Relaxed surfaces of Sc3S4 (I4/mmm)

Miller indices refer to the conventional cell with roughly a = 5.2 Å, c = 10.2 Å. A slab's termination, or an adsorbate's site, needn't be the most stable one. Unless it was free, the lattice is the bulk crystal's, which may come from another functional.

A (100) slab (16 S and 12 Sc atoms), relaxed in r2SCAN+rVV10:
28
Lattice="5.1659 0 0 0 10.2315 0 0 0 22.6489" pbc="T T F"
S 0 0 7.102
S 2.583 2.5 7.384
S 0 5.116 7.423
S 2.583 7.732 7.384
Sc 0 2.632 7.566
Sc 0 7.599 7.566
Sc 2.583 0 7.655
S 0 2.537 10.032
Sc 2.583 2.589 10.024
Sc 0 5.116 9.977
S 2.583 5.116 10.041
Sc 2.583 7.643 10.024
S 0 7.694 10.032
S 2.583 0 10.067
S 0 0 12.608
Sc 0 2.527 12.625
S 2.583 2.579 12.617
S 0 5.116 12.582
Sc 0 7.705 12.625
S 2.583 7.653 12.617
Sc 2.583 0 12.672
Sc 0 5.116 14.994
Sc 2.583 2.483 15.083
Sc 2.583 7.748 15.083
S 2.583 0 15.226
S 0 2.616 15.265
S 0 7.616 15.265
S 2.583 5.116 15.547
